Relaxed structures: Cmc21 WP2(010) on Pm-3m LaSn3(100)

3 cells of WP2(010) on 2 of LaSn3(100), with [001] along [010]; the film is strained by +0.5% and −3.8% in the plane and +0.8% along its normal. The learned potential PET-MAD placed the film on the substrate, for up to three pairs of terminations. DFT then relaxed up to 6 Å on each side of the interface, with the rest of the substrate held and the rest of the film rigid, and the same atoms of each slab alone.

The interface (6 La, 36 P, 18 Sn and 18 W atoms), relaxed in r2SCAN+rVV10:
78
Lattice="4.7812 0 0 0 9.5623 0 0 0 43.2" pbc="T T F"
Sn 4.775 2.398 6.635
Sn 2.395 4.755 6.628
Sn 4.775 7.18 6.635
Sn 2.395 9.536 6.628
Sn 2.393 2.389 8.752
Sn 2.393 7.17 8.752
La 4.778 0 9.251
La 4.778 4.781 9.251
Sn 2.391 0 11.5
Sn 0 2.391 11.5
Sn 2.391 4.781 11.5
Sn 0 7.172 11.5
La 0 0 13.89
Sn 2.391 2.391 13.89
La 0 4.781 13.89
Sn 2.391 7.172 13.89
Sn 2.368 4.849 16.322
Sn 4.76 7.171 16.289
Sn 2.368 9.484 16.31
Sn 0.024 2.393 16.365
Sn 2.418 2.388 18.213
Sn 2.372 7.175 18.289
La 4.733 4.93 19.024
La 4.734 9.424 19.008
P 2.19 2.421 20.829
P 2.282 5.572 20.762
P 2.281 8.826 20.756
P 3.953 2.418 22.122
P 3.961 5.592 22.137
W 1.033 7.199 22.102
P 3.96 8.806 22.133
W 1.012 0.817 22.18
W 1.012 4.019 22.184
P 1.608 2.418 23.935
P 1.6 5.628 23.913
P 1.599 8.774 23.911
W 3.448 0.82 24.068
W 3.448 4.017 24.07
W 3.443 7.201 24.059
P 0.053 2.417 25.372
P 0.057 5.611 25.365
P 0.057 8.787 25.364
P 2.488 0.839 26.407
P 2.488 4.027 26.407
P 2.488 7.214 26.407
W 1.077 2.405 27.657
W 1.077 5.592 27.657
W 1.077 8.78 27.657
P 4.018 0.801 27.895
P 4.018 3.989 27.895
P 4.018 7.176 27.895
P 1.623 0.803 29.48
P 1.623 3.99 29.48
P 1.623 7.178 29.48
W 3.465 2.406 29.715
W 3.465 5.594 29.715
W 3.465 8.781 29.715
P 0.091 0.846 30.969
P 0.091 4.033 30.969
P 0.091 7.221 30.969
P 2.455 2.421 32.008
P 2.455 5.609 32.008
P 2.455 8.796 32.008
W 1.069 0.83 33.295
W 1.069 4.018 33.295
W 1.069 7.205 33.295
P 4.011 2.423 33.454
P 4.011 5.61 33.454
P 4.011 8.797 33.454
W 3.481 0.83 35.203
P 1.587 2.42 35.244
W 3.481 4.018 35.203
P 1.587 5.608 35.244
W 3.481 7.205 35.203
P 1.587 8.795 35.244
P 4.697 2.422 36.671
P 4.697 5.61 36.671
P 4.697 8.797 36.671

The strained slab of Cmc21 WP2(010) alone (36 P and 18 W atoms), relaxed in r2SCAN+rVV10:
54
Lattice="4.7812 0 0 0 9.5623 0 0 0 30.24" pbc="T T F"
P 2.349 2.425 7.111
P 2.349 5.613 7.111
P 2.349 8.8 7.111
W 1.085 0.831 8.548
W 1.085 4.019 8.548
W 1.085 7.206 8.548
P 3.945 2.424 8.635
P 3.945 5.612 8.635
P 3.945 8.799 8.635
P 1.565 2.426 10.333
P 1.565 5.613 10.333
P 1.565 8.8 10.333
W 3.414 0.832 10.517
W 3.414 4.019 10.517
W 3.414 7.207 10.517
P 0.038 2.424 11.801
P 0.038 5.612 11.801
P 0.038 8.799 11.801
P 2.457 0.845 12.84
P 2.457 4.033 12.84
P 2.457 7.22 12.84
W 1.046 2.411 14.09
W 1.046 5.598 14.09
W 1.046 8.786 14.09
P 3.986 0.807 14.328
P 3.986 3.995 14.328
P 3.986 7.182 14.328
P 1.591 0.809 15.913
P 1.591 3.997 15.913
P 1.591 7.184 15.913
W 3.433 2.412 16.148
W 3.433 5.6 16.148
W 3.433 8.787 16.148
P 0.06 0.852 17.402
P 0.06 4.039 17.402
P 0.06 7.227 17.402
P 2.423 2.428 18.442
P 2.423 5.615 18.442
P 2.423 8.802 18.442
W 1.038 0.836 19.728
W 1.038 4.024 19.728
W 1.038 7.211 19.728
P 3.98 2.429 19.888
P 3.98 5.616 19.888
P 3.98 8.804 19.888
W 3.449 0.836 21.637
W 3.449 4.024 21.637
W 3.449 7.211 21.637
P 1.556 2.426 21.677
P 1.556 5.614 21.677
P 1.556 8.801 21.677
P 4.666 2.429 23.104
P 4.666 5.616 23.104
P 4.666 8.803 23.104

The interface (6 La, 36 P, 18 Sn and 18 W atoms), relaxed in r2SCAN+rVV10:
78
Lattice="4.7812 0 0 0 9.5623 0 0 0 43.2" pbc="T T F"
La 4.77 0.001 6.849
Sn 2.377 2.389 6.848
La 4.77 4.783 6.849
Sn 2.377 7.17 6.848
Sn 2.391 0.004 9.105
Sn 0.001 2.393 9.107
Sn 2.391 4.785 9.105
Sn 0.001 7.175 9.107
La 0 0 11.444
Sn 2.391 2.391 11.444
La 0 4.781 11.444
Sn 2.391 7.172 11.444
Sn 2.391 0 13.834
Sn 0 2.391 13.834
Sn 2.391 4.781 13.834
Sn 0 7.172 13.834
Sn 2.375 2.389 15.881
Sn 2.39 7.168 16.044
La 0.006 4.893 16.345
La 0.009 9.444 16.335
Sn 4.463 2.379 18.294
Sn 2.038 0.612 19.015
Sn 2.037 4.138 19.016
Sn 1.177 7.157 19.126
P 3.91 5.618 20.498
P 3.91 8.69 20.498
P 3.94 2.373 20.733
W 2.551 7.154 21.844
W 2.584 0.75 21.887
W 2.584 3.996 21.888
P 0.801 2.372 22.038
P 0.696 5.554 21.969
P 0.696 8.753 21.969
P 3.142 2.373 23.672
P 3.128 5.585 23.66
P 3.128 8.724 23.66
W 0.201 0.767 23.873
W 0.201 3.979 23.873
W 0.199 7.154 23.855
P 1.603 2.372 25.143
P 1.605 5.566 25.14
P 1.605 8.741 25.14
P 4.014 0.796 26.186
P 4.014 3.983 26.186
P 4.014 7.171 26.186
W 2.603 2.361 27.436
W 2.603 5.549 27.436
W 2.603 8.736 27.436
P 0.762 0.758 27.674
P 0.762 3.945 27.674
P 0.762 7.133 27.674
P 3.149 0.76 29.259
P 3.149 3.947 29.259
P 3.149 7.135 29.259
W 0.21 2.363 29.494
W 0.21 5.55 29.494
W 0.21 8.738 29.494
P 1.617 0.802 30.748
P 1.617 3.99 30.748
P 1.617 7.177 30.748
P 3.98 2.378 31.787
P 3.98 5.565 31.787
P 3.98 8.753 31.787
W 2.595 0.787 33.074
W 2.595 3.974 33.074
W 2.595 7.162 33.074
P 0.756 2.379 33.233
P 0.756 5.567 33.233
P 0.756 8.754 33.233
W 0.225 0.787 34.983
P 3.113 2.377 35.023
W 0.225 3.974 34.983
P 3.113 5.564 35.023
W 0.225 7.162 34.983
P 3.113 8.752 35.023
P 1.442 2.379 36.45
P 1.442 5.566 36.45
P 1.442 8.754 36.45
